Relaxed structures from a DFT study of atomic H adsorbed on fluorinated monoclinic HfO2(001), with 7.6 bridging F per nm²

They can include metastable forms and reference structures, such as a clean host or a free molecule. Learned potentials proposed many of the starting structures, and made any amorphous part.

A slab (F16HHf32O56, net moment 1 μB), relaxed in r2SCAN+rVV10 with the first 28 atoms held:
105
Lattice="10.179 0 0 0 10.3684 0 0 0 27" pbc="T T F"
F 4.031 1.17 5
F 9.121 1.17 5
F 4.032 6.354 5
F 9.121 6.354 5
O 4.256 3.743 5.235
O 9.346 3.743 5.235
O 4.256 8.927 5.235
O 9.346 8.927 5.235
F 1.398 0.967 5.609
F 6.487 0.967 5.609
F 1.398 6.151 5.609
F 6.488 6.151 5.609
Hf 3.034 4.912 6.149
Hf 8.123 4.912 6.149
Hf 3.034 10.096 6.149
Hf 8.123 10.096 6.149
Hf 0.001 2.387 6.374
Hf 5.09 2.387 6.374
Hf 0.001 7.572 6.374
Hf 5.09 7.572 6.374
O 1.676 3.53 6.748
O 6.765 3.53 6.748
O 1.676 8.714 6.748
O 6.765 8.714 6.748
O 3.606 1.24 7.465
O 8.695 1.24 7.466
O 3.606 6.424 7.466
O 8.695 6.424 7.465
O 4.034 3.888 7.772
O 9.126 3.885 7.769
O 4.042 9.073 7.769
O 9.126 9.073 7.767
O 0.859 1.587 8.24
O 5.95 1.592 8.262
O 0.851 6.776 8.263
O 5.941 6.781 8.264
Hf 2.456 2.768 8.66
Hf 7.551 2.775 8.672
Hf 2.461 7.954 8.66
Hf 7.545 7.967 8.666
Hf 4.721 0.225 9.118
Hf 9.803 0.229 9.112
Hf 4.699 5.414 9.113
Hf 9.794 5.401 9.108
O 1.264 4.213 9.447
O 1.268 9.395 9.44
O 6.338 4.202 9.458
O 6.369 9.406 9.475
O 3.155 1.325 10.05
O 8.225 1.314 10.084
O 3.132 6.506 10.053
O 8.22 6.503 10.051
O 3.603 3.845 10.348
O 8.689 3.824 10.341
O 3.619 9.03 10.336
O 8.719 9.028 10.338
O 0.458 1 10.896
O 5.487 6.151 10.942
O 5.487 0.974 10.964
O 0.382 6.128 10.951
Hf 2.027 4.935 11.285
Hf 7.15 4.955 11.266
Hf 2.047 10.131 11.265
Hf 7.172 10.16 11.313
Hf 4.263 2.397 11.723
Hf 4.301 7.596 11.726
Hf 9.37 7.585 11.717
Hf 9.357 2.332 11.774
O 0.804 3.552 12.127
O 0.807 8.758 12.113
O 5.901 8.767 12.142
O 5.86 3.62 12.155
O 2.684 1.295 12.635
O 2.698 6.485 12.633
O 7.787 6.469 12.634
O 7.601 1.369 12.757
O 3.14 3.954 12.928
O 8.224 3.962 12.909
O 8.225 9.044 12.925
O 3.151 9.129 12.917
O 5.005 1.717 13.693
O 10.112 1.727 13.709
O 5.045 6.853 13.662
O 10.146 6.851 13.656
Hf 6.685 2.862 13.939
Hf 1.653 2.806 14.015
Hf 1.674 7.949 13.985
Hf 6.728 7.973 14.023
Hf 8.869 0.218 14.132
Hf 8.794 5.469 14.245
Hf 3.68 0.281 14.252
Hf 3.693 5.467 14.255
F 0.3 9.426 14.711
F 0.272 4.256 14.777
F 5.347 4.272 14.802
F 5.347 9.437 14.783
O 2.441 1.428 15.177
O 7.513 1.399 15.241
O 2.467 6.616 15.186
O 7.565 6.612 15.182
F 7.812 3.947 15.373
F 2.727 3.996 15.4
F 2.717 9.175 15.382
F 7.815 9.209 15.368
H 7.523 1.432 16.2

A slab (F16HHf32O56, net moment 1 μB), relaxed in r2SCAN+rVV10 with the first 28 atoms held:
105
Lattice="10.179 0 0 0 10.3684 0 0 0 27" pbc="T T F"
F 4.031 1.17 5
F 9.121 1.17 5
F 4.032 6.354 5
F 9.121 6.354 5
O 4.256 3.743 5.235
O 9.346 3.743 5.235
O 4.256 8.927 5.235
O 9.346 8.927 5.235
F 1.398 0.967 5.609
F 6.487 0.967 5.609
F 1.398 6.151 5.609
F 6.488 6.151 5.609
Hf 3.034 4.912 6.149
Hf 8.123 4.912 6.149
Hf 3.034 10.096 6.149
Hf 8.123 10.096 6.149
Hf 0.001 2.387 6.374
Hf 5.09 2.387 6.374
Hf 0.001 7.572 6.374
Hf 5.09 7.572 6.374
O 1.676 3.53 6.748
O 6.765 3.53 6.748
O 1.676 8.714 6.748
O 6.765 8.714 6.748
O 3.606 1.24 7.465
O 8.695 1.24 7.466
O 3.606 6.424 7.466
O 8.695 6.424 7.465
O 4.037 3.889 7.768
O 9.132 3.889 7.769
O 4.036 9.07 7.769
O 9.123 9.073 7.771
O 5.949 6.772 8.24
O 0.852 1.597 8.263
O 5.941 1.592 8.263
O 0.861 6.776 8.262
Hf 2.456 2.783 8.666
Hf 7.551 2.77 8.659
Hf 2.462 7.959 8.673
Hf 7.545 7.952 8.66
Hf 4.704 0.217 9.108
Hf 9.789 0.23 9.113
Hf 4.714 5.413 9.112
Hf 9.811 5.409 9.117
O 6.358 4.211 9.44
O 6.354 9.397 9.447
O 1.279 4.222 9.475
O 1.249 9.387 9.458
O 8.244 6.509 10.05
O 3.131 1.319 10.051
O 8.222 1.323 10.053
O 3.135 6.498 10.084
O 3.629 3.844 10.338
O 8.709 3.846 10.336
O 3.6 9.008 10.341
O 8.693 9.029 10.348
O 0.398 0.968 10.942
O 5.547 6.185 10.896
O 5.471 0.944 10.951
O 0.398 6.159 10.964
Hf 7.136 4.947 11.265
Hf 2.082 4.976 11.313
Hf 2.061 10.14 11.266
Hf 7.117 10.12 11.285
Hf 4.281 2.401 11.718
Hf 9.391 2.412 11.725
Hf 9.353 7.581 11.723
Hf 4.268 7.516 11.774
O 0.811 3.583 12.142
O 5.896 3.574 12.113
O 5.894 8.736 12.128
O 0.771 8.805 12.155
O 2.697 1.285 12.633
O 7.787 1.301 12.633
O 7.774 6.479 12.635
O 2.511 6.553 12.757
O 3.135 3.86 12.925
O 8.241 3.945 12.917
O 3.134 9.146 12.91
O 8.229 9.139 12.928
O 5.057 1.667 13.656
O 10.135 1.669 13.662
O 5.023 6.911 13.708
O 10.095 6.901 13.693
Hf 1.595 8.047 13.939
Hf 1.638 2.79 14.023
Hf 6.764 2.765 13.986
Hf 6.743 7.991 14.015
Hf 3.78 5.403 14.132
Hf 3.704 0.285 14.245
Hf 8.782 0.283 14.255
Hf 8.77 5.466 14.252
F 5.391 4.243 14.711
F 0.259 4.254 14.784
F 5.361 9.44 14.777
F 0.257 9.457 14.802
O 2.475 1.428 15.182
O 7.556 1.432 15.186
O 2.427 6.587 15.242
O 7.531 6.613 15.177
F 2.727 4.025 15.367
F 7.806 3.991 15.382
F 2.722 9.133 15.374
F 7.816 9.181 15.4
H 2.449 6.632 16.201
